Relaxed structures from a DFT study of the aqueous cleavage of the Mo-O bond of MoO2(OH)-OMoO2OH (a cluster model of MoO3) by acetic acid; 3 further explicit waters

They can include metastable forms and fragments. Learned potentials proposed many of the starting structures.

The reactants' complex (2 C, 12 H, 2 Mo and 12 O atoms, singlet), relaxed in B3LYP-D4 in a continuum of water:
28
pbc="F F F"
O 1.162 4.501 0.205
Mo 0.89 2.807 0.36
O 1.397 2.003 -1.12
O 1.833 2.194 1.685
O -0.951 2.494 0.672
Mo -2.191 1.441 1.628
O -3.339 2.449 2.421
O -1.342 0.479 2.825
O -3.023 0.371 0.529
O -0.369 -1.285 -0.814
C -1.225 -1.414 -1.706
C -0.88 -1.893 -3.078
O -2.478 -1.106 -1.513
O 2.073 -0.437 -1.014
O 2.407 -0.433 1.576
O 0.017 -1.407 1.781
H 2.299 0.543 1.739
H -2.635 -0.615 -0.636
H -0.274 -1.375 0.819
H -1.745 -2.363 -3.563
H -0.588 -1.01 -3.673
H -0.025 -2.58 -3.038
H 1.175 -0.898 -1.062
H 1.844 0.569 -1.122
H 3.167 -0.74 2.095
H 2.352 -0.524 -0.045
H -0.535 -0.686 2.268
H 0.984 -1.085 1.783

The products' complex (2 C, 12 H, 2 Mo and 12 O atoms, singlet), relaxed in B3LYP-D4 in a continuum of water:
28
pbc="F F F"
O 0.676 -1.241 1.627
Mo 0.041 -2.566 0.718
O -1.605 -2.215 0.271
O 0.025 -4.156 1.747
O 1.015 -2.775 -0.722
Mo -1.221 1.422 -1.787
O -1.124 2.695 -2.932
O -1.156 -0.096 -2.63
O -2.737 1.534 -0.938
O 0.228 1.595 -0.485
C 1.543 1.513 -0.411
C 2.145 2.24 0.751
O 2.216 0.876 -1.222
O -2.871 -0.12 1.093
O -0.903 0.889 2.316
O 1.273 -1.088 -2.593
H 0.826 -4.418 2.235
H 1.203 -1.822 -1.87
H -0.614 1.589 1.706
H 3.24 2.205 0.706
H 1.787 3.28 0.763
H 1.794 1.762 1.68
H -2.956 0.485 0.292
H -2.451 -0.981 0.747
H -2.111 0.32 1.662
H -0.255 0.159 2.159
H 0.325 -0.809 -2.774
H 1.667 -0.277 -2.11

An intermediate (2 C, 12 H, 2 Mo and 12 O atoms, singlet), relaxed in B3LYP-D4 in a continuum of water:
28
pbc="F F F"
O -2.527 1.53 -3.494
Mo -1.875 0.599 -2.23
O -2.617 1.148 -0.784
O -2.371 -1.157 -2.694
O -0.062 0.95 -2.263
Mo 1.503 0.044 -1.481
O 2.766 1.006 -2.083
O 1.493 -1.354 -2.454
O 2.321 -0.773 0.084
O 0.337 -1.885 1.315
C -0.662 -1.488 0.575
C -2.025 -1.843 1.06
O -0.47 -0.824 -0.46
O -1.18 1.717 1.514
O 1.082 1.694 0.073
O 3.287 1.237 1.679
H -2.304 -1.852 -2.015
H 2.764 -0.144 0.707
H 1.205 -1.53 0.916
H -2.302 -1.109 1.835
H -2.022 -2.839 1.523
H -2.755 -1.785 0.245
H -1.808 1.469 0.802
H -1.231 0.995 2.159
H 1.812 1.754 0.727
H 0.243 1.653 0.611
H 3.245 1.16 2.646
H 4.155 1.627 1.486

An intermediate (2 C, 12 H, 2 Mo and 12 O atoms, singlet), relaxed in B3LYP-D4 in a continuum of water:
28
pbc="F F F"
O -0.384 -2.883 -0.874
Mo 1.199 -2.138 -0.244
O 2.416 -3.335 -0.327
O 1.029 -1.651 1.402
O 1.665 -0.712 -1.261
Mo 1.177 1.048 -2.083
O 2.446 1.029 -3.215
O -0.248 0.485 -2.849
O 0.738 2.91 -2.087
O 0.033 1.194 0.041
C 1.116 1.538 0.609
C 1.187 1.834 2.07
O 2.14 1.647 -0.14
O -1.447 -1.443 2.591
O -2.168 0.191 0.782
O -2.189 -1.031 -1.525
H -2.983 -1.24 -2.042
H 1.433 3.543 -1.837
H -1.623 -0.456 -2.091
H 0.384 1.317 2.609
H 2.171 1.556 2.471
H 1.056 2.921 2.202
H -0.535 -1.62 2.263
H -1.956 -0.502 1.522
H -1.285 0.679 0.6
H -2.327 -0.316 -0.078
H -1.145 -2.262 -1.087
H -1.901 -2.301 2.578

An intermediate (2 C, 12 H, 2 Mo and 12 O atoms, singlet), relaxed in B3LYP-D4 in a continuum of water:
28
pbc="F F F"
O 3.339 -0.189 1.259
Mo 1.646 -0.263 1.119
O 0.929 0.269 2.568
O 1.169 -2.015 0.741
O 1.071 0.851 -0.293
Mo -1.063 1.259 -1.369
O -0.161 2.459 -2.17
O -2.665 1.5 -1.874
O -0.696 -0.388 -2.139
O -1.253 2.336 0.471
C -1.678 1.357 1.184
C -2.125 1.555 2.587
O -1.716 0.238 0.587
O -1.333 -2.411 1.228
O 2.748 0.669 -2.223
O 1.535 -1.83 -2.126
H 1.749 0.902 -1.066
H 0.174 -0.889 -2.144
H -1.607 -1.472 1.121
H -3.154 1.952 2.555
H -1.489 2.299 3.085
H -2.125 0.603 3.131
H 0.199 -2.271 0.957
H -1.516 -2.631 2.155
H 2.484 1.159 -3.017
H 2.488 -0.264 -2.393
H 1.526 -2.596 -2.72
H 1.521 -2.188 -1.215

An intermediate (2 C, 12 H, 2 Mo and 12 O atoms, singlet), relaxed in B3LYP-D4 in a continuum of water:
28
pbc="F F F"
O -1.194 2.921 -2.414
Mo 0.039 2.08 -1.564
O 0.813 0.979 -2.697
O 1.185 3.235 -0.996
O -0.929 1.242 -0.066
Mo -0.129 0.328 1.635
O 0.457 1.774 2.302
O 0.934 -0.955 2.545
O -1.652 0.076 2.337
O 1.509 0.417 0.048
C 2.562 -0.13 -0.344
C 3.515 -0.822 0.569
O 2.87 -0.118 -1.606
O -3.212 -1.784 -0.222
O -0.563 -1.498 0.294
O -3.42 0.943 -0.284
H -0.083 -1.532 -0.548
H 2.112 0.32 -2.14
H -3.434 -2.284 -1.025
H 3.66 -0.22 1.476
H 3.063 -1.781 0.869
H 4.47 -1.013 0.067
H 1.824 -0.686 2.828
H -1.964 1.154 -0.169
H -1.523 -1.623 0.07
H -3.681 -2.237 0.498
H -3.49 -0.043 -0.317
H -3.737 1.259 -1.145

A reactant or product on its own (2 H, 2 Mo and 7 O atoms, singlet), relaxed in B3LYP-D4 in a continuum of water:
11
pbc="F F F"
O 0.013 0.832 -2.37
Mo 0.244 -0.69 -1.662
O 1.974 -1.318 -1.981
O -0.847 -1.778 -2.377
O -0.124 -0.597 0.179
Mo -0.273 0.577 1.64
O 0.75 1.913 1.423
O 0.221 -0.248 3.037
O -2.016 1.222 1.82
H 2.702 -0.685 -2.125
H -2.645 0.774 2.417

A reactant or product on its own (2 C, 4 H, 1 Mo and 5 O atoms, singlet), relaxed in B3LYP-D4 in a continuum of water:
12
pbc="F F F"
C 1.011 -0.254 -2.129
C 0.17 -0.768 -1.001
O -0.434 -1.822 -0.986
O 0.136 0.077 0.05
Mo -0.724 0.127 1.759
O -2.389 -0.067 1.553
O -0.319 1.722 2.635
O -0.173 -1.159 2.713
H 1.024 -0.973 -2.956
H 2.033 -0.069 -1.765
H 0.605 0.712 -2.47
H -0.94 2.474 2.596

A reactant or product on its own (2 H, 1 Mo and 4 O atoms, singlet), relaxed in B3LYP-D4 in a continuum of water:
7
pbc="F F F"
O -1.395 -1.004 -0.934
Mo -0.295 0.098 -0.255
O -0.642 1.66 -0.826
O 1.459 -0.314 -0.772
O -0.491 0.002 1.606
H 1.701 -1.237 -0.971
H -0.337 0.796 2.152
